Relaxed structures: Fm-3m GeTe(100) on Cmcm CaSO4(010)

5 cells of GeTe(100) on 2 of CaSO4(010), with [031] along [10-1]; the film is strained by +4.9% and +4.5% in the plane and −0.4% along its normal. The learned potential PET-MAD placed the film on the substrate, for up to three pairs of terminations. DFT then relaxed up to 6 Å on each side of the interface, with the rest of the substrate held and the rest of the film rigid, and the same atoms of each slab alone.

The interface (24 Ca, 40 Ge, 96 O, 24 S and 40 Te atoms), relaxed in r2SCAN+rVV10:
224
Lattice="6.9452 6.9712 0 -6.9452 6.9712 0 0 0 56" pbc="T T F"
O -4.704 8.713 7.023
O -2.249 8.717 7.013
O 2.242 8.713 7.023
O 4.696 8.717 7.013
S -3.473 8.713 7.819
S 3.472 8.713 7.819
Ca -0.003 1.737 7.901
Ca -0.003 8.708 7.901
O 0.01 4.022 8.108
O 0 6.422 8.104
O 0.01 10.993 8.108
O 0 13.393 8.104
O -3.467 7.513 8.725
O 3.478 7.513 8.725
O -3.47 9.911 8.728
O 3.475 9.911 8.728
S 0.001 5.223 8.95
S 0.001 12.194 8.95
Ca -3.475 5.225 9.219
Ca 3.47 5.225 9.219
O -1.192 5.22 9.851
O 1.187 5.23 9.86
O -1.192 12.192 9.851
O 1.187 12.201 9.86
O -1.188 1.74 10.097
O 1.19 1.741 10.096
O -1.188 8.712 10.097
O 1.19 8.712 10.096
Ca -3.473 8.712 10.904
Ca 3.472 8.712 10.904
S 0.001 1.741 10.973
S 0.001 8.713 10.973
O -3.472 4.044 11.307
O 3.473 4.044 11.307
O -3.473 6.409 11.304
O 3.473 6.409 11.304
O 0.001 0.558 11.858
O 0.002 2.925 11.858
O 0.001 7.529 11.858
O 0.002 9.896 11.858
S -3.473 5.227 12.197
Ca 0 5.228 12.151
S 3.473 5.227 12.197
Ca 0 12.199 12.151
O -4.661 5.228 13.063
O -2.284 5.228 13.063
O 2.284 5.228 13.063
O 4.661 5.228 13.063
O -4.661 8.714 13.196
O -2.284 8.714 13.196
O 2.284 8.714 13.196
O 4.661 8.714 13.196
Ca 0 1.743 14.053
S -3.473 8.714 14.07
Ca 0 8.714 14.053
S 3.473 8.714 14.07
O 0 4.049 14.395
O 0 6.408 14.395
O 0 11.02 14.395
O 0 13.379 14.395
O -3.473 7.534 14.954
O 3.473 7.535 14.954
O -3.473 9.894 14.954
O 3.473 9.894 14.954
Ca -3.473 5.228 15.296
S 0 5.228 15.279
Ca 3.473 5.228 15.296
S 0 12.2 15.279
O -1.188 5.228 16.153
O 1.188 5.228 16.153
O -1.188 12.2 16.153
O 1.188 12.2 16.153
O -1.188 1.743 16.286
O 1.188 1.743 16.286
O -1.188 8.714 16.286
O 1.188 8.714 16.286
Ca -3.473 8.714 17.143
Ca 3.473 8.714 17.143
S 0 1.743 17.16
S 0 8.714 17.16
O -3.473 4.049 17.486
O 3.473 4.049 17.486
O -3.473 6.408 17.486
O 3.473 6.408 17.486
O 0 0.563 18.044
O 0 2.922 18.044
O 0 7.535 18.044
O 0 9.894 18.044
S -3.473 5.228 18.37
Ca 0 5.228 18.387
S 3.473 5.228 18.37
Ca 0 12.2 18.387
O -4.661 5.228 19.243
O -2.284 5.228 19.243
O 2.284 5.228 19.243
O 4.661 5.228 19.243
O -4.661 8.714 19.377
O -2.284 8.714 19.377
O 2.284 8.714 19.377
O 4.661 8.714 19.377
S -3.472 8.716 20.242
S 3.473 8.715 20.244
Ca -0.001 1.741 20.286
Ca 0.001 8.719 20.287
O -0.005 4.047 20.567
O 0.009 6.414 20.565
O -0.014 11.018 20.579
O 0.009 13.383 20.581
O -3.472 7.536 21.136
O 3.471 7.535 21.139
O -3.471 9.898 21.134
O 3.474 9.897 21.137
Ca -3.479 5.23 21.5
S 0.002 5.232 21.451
Ca 3.48 5.232 21.502
S -0.002 12.2 21.47
O -1.189 5.24 22.327
O 1.192 5.226 22.328
O -1.191 12.21 22.347
O 1.189 12.187 22.344
O -1.195 1.717 22.567
O 1.183 1.762 22.592
O -1.181 8.709 22.602
O 1.196 8.742 22.568
Ca -3.472 8.718 23.212
Ca 3.472 8.72 23.222
S -0.015 1.743 23.485
S 0.02 8.723 23.493
O 3.494 4.029 23.648
O -3.52 6.439 23.628
O -3.442 4.043 23.682
O 3.463 6.423 23.693
O -0.002 0.547 24.336
O -0.053 2.945 24.326
O 0.055 7.519 24.33
O 0.018 9.921 24.341
Ca 0.001 5.229 24.511
S 3.458 5.209 24.568
S -3.457 5.263 24.554
Ca 0.012 12.208 24.576
O -2.21 5.336 25.321
O -4.659 5.245 25.395
O 2.221 5.167 25.355
O 4.668 5.208 25.406
Te 1.43 2.525 28.021
Te -1.381 8.155 28.026
Te -2.749 3.911 28.138
Te 2.792 6.828 28.105
Te 0.012 12.319 28.068
Ge -1.224 1.528 28.215
Ge 4.286 4.404 28.165
Ge 0.154 5.804 28.178
Ge -4.034 7.078 28.196
Ge 1.55 9.912 28.21
Ge 1.521 2.89 30.819
Ge -1.302 8.501 30.834
Ge -2.649 4.273 30.891
Te 0.038 5.355 30.902
Ge 2.895 7.113 30.872
Te -2.756 10.949 30.942
Ge 0.127 12.661 30.929
Te -4.132 6.744 30.963
Te 5.601 8.148 30.973
Te 1.394 9.558 30.96
Te 1.444 2.662 34.056
Te -2.723 4.056 34.056
Ge 0.055 5.45 34.056
Ge -4.112 6.845 34.056
Te 2.833 6.845 34.056
Te -1.334 8.239 34.056
Ge 5.611 8.239 34.056
Ge 1.444 9.633 34.056
Ge -2.723 11.027 34.056
Te 0.055 12.421 34.056
Ge 1.444 2.662 37.016
Ge -2.723 4.056 37.016
Te 0.055 5.45 37.016
Te -4.112 6.845 37.016
Ge 2.833 6.845 37.016
Ge -1.334 8.239 37.016
Te 5.611 8.239 37.016
Te 1.444 9.633 37.016
Te -2.723 11.027 37.016
Ge 0.055 12.421 37.016
Te 1.444 2.662 39.976
Te -2.723 4.056 39.976
Ge 0.055 5.45 39.976
Ge -4.112 6.845 39.976
Te 2.833 6.845 39.976
Te -1.334 8.239 39.976
Ge 5.611 8.239 39.976
Ge 1.444 9.633 39.976
Ge -2.723 11.027 39.976
Te 0.055 12.421 39.976
Ge 1.444 2.662 42.936
Ge -2.723 4.056 42.936
Te 0.055 5.45 42.936
Te -4.112 6.845 42.936
Ge 2.833 6.845 42.936
Ge -1.334 8.239 42.936
Te 5.611 8.239 42.936
Te 1.444 9.633 42.936
Te -2.723 11.027 42.936
Ge 0.055 12.421 42.936
Te 1.385 2.469 46.078
Te -2.782 3.863 46.078
Te 2.774 6.651 46.078
Te -1.393 8.046 46.078
Te -0.004 12.228 46.078
Ge -1.294 1.395 46.166
Ge 0.095 5.578 46.166
Ge -4.072 6.972 46.166
Ge 1.484 9.761 46.166
Ge -2.683 11.155 46.166
Ge 1.49 2.836 48.819
Ge -2.677 4.23 48.819
Ge 2.879 7.019 48.819
Ge -1.288 8.413 48.819
Ge 0.101 12.596 48.819
Te -0.008 5.245 48.947
Te -4.175 6.639 48.947
Te 5.548 8.033 48.947
Te 1.381 9.428 48.947
Te -2.786 10.822 48.947

The strained slab of Fm-3m GeTe(100) alone (40 Ge and 40 Te atoms), relaxed in r2SCAN+rVV10:
80
Lattice="6.9452 6.9712 0 -6.9452 6.9712 0 0 0 34.56" pbc="T T F"
Te 1.413 2.574 6.824
Te -2.753 3.968 6.825
Te 2.803 6.757 6.825
Te -1.364 8.152 6.825
Te 0.026 12.334 6.826
Ge -1.254 1.568 6.981
Ge 4.303 4.357 6.981
Ge 0.135 5.751 6.98
Ge -4.031 7.146 6.981
Ge 1.525 9.934 6.982
Ge 1.509 2.917 9.624
Ge -2.658 4.31 9.625
Ge 2.898 7.1 9.625
Ge -1.269 8.495 9.625
Ge 0.121 12.677 9.626
Te 0.034 5.375 9.722
Te -4.132 6.769 9.723
Te 5.59 8.162 9.723
Te 1.423 9.559 9.725
Te -2.744 10.953 9.724
Ge -1.305 1.373 12.843
Te 1.473 2.768 12.843
Te -2.694 4.162 12.843
Ge 0.084 5.556 12.843
Ge -4.083 6.95 12.843
Te 2.862 6.95 12.843
Te -1.305 8.345 12.843
Ge 1.473 9.739 12.843
Ge -2.694 11.133 12.843
Te 0.084 12.527 12.843
Te -1.305 1.373 15.803
Ge 1.473 2.768 15.803
Ge -2.694 4.162 15.803
Te 0.084 5.556 15.803
Te -4.083 6.95 15.803
Ge 2.862 6.95 15.803
Ge -1.305 8.345 15.803
Te 1.473 9.739 15.803
Te -2.694 11.133 15.803
Ge 0.084 12.527 15.803
Ge -1.305 1.373 18.764
Te 1.473 2.768 18.764
Te -2.694 4.162 18.764
Ge 0.084 5.556 18.764
Ge -4.083 6.95 18.764
Te 2.862 6.95 18.764
Te -1.305 8.345 18.764
Ge 1.473 9.739 18.764
Ge -2.694 11.133 18.764
Te 0.084 12.527 18.764
Te -1.305 1.373 21.724
Ge 1.473 2.768 21.724
Ge -2.694 4.162 21.724
Te 0.084 5.556 21.724
Te -4.083 6.95 21.724
Ge 2.862 6.95 21.724
Ge -1.305 8.345 21.724
Te 1.473 9.739 21.724
Te -2.694 11.133 21.724
Ge 0.084 12.527 21.724
Te 1.414 2.575 24.865
Te -2.753 3.969 24.865
Te 2.804 6.757 24.865
Te -1.364 8.152 24.865
Te 0.025 12.334 24.865
Ge -1.265 1.501 24.953
Ge 0.124 5.684 24.953
Ge -4.043 7.078 24.953
Ge 1.513 9.867 24.953
Ge -2.654 11.261 24.953
Ge 1.519 2.942 27.607
Ge -2.648 4.336 27.607
Ge 2.908 7.125 27.607
Ge -1.259 8.519 27.607
Ge 0.13 12.702 27.607
Te 0.021 5.351 27.734
Te -4.146 6.745 27.734
Te 5.578 8.139 27.734
Te 1.411 9.533 27.734
Te -2.757 10.928 27.734
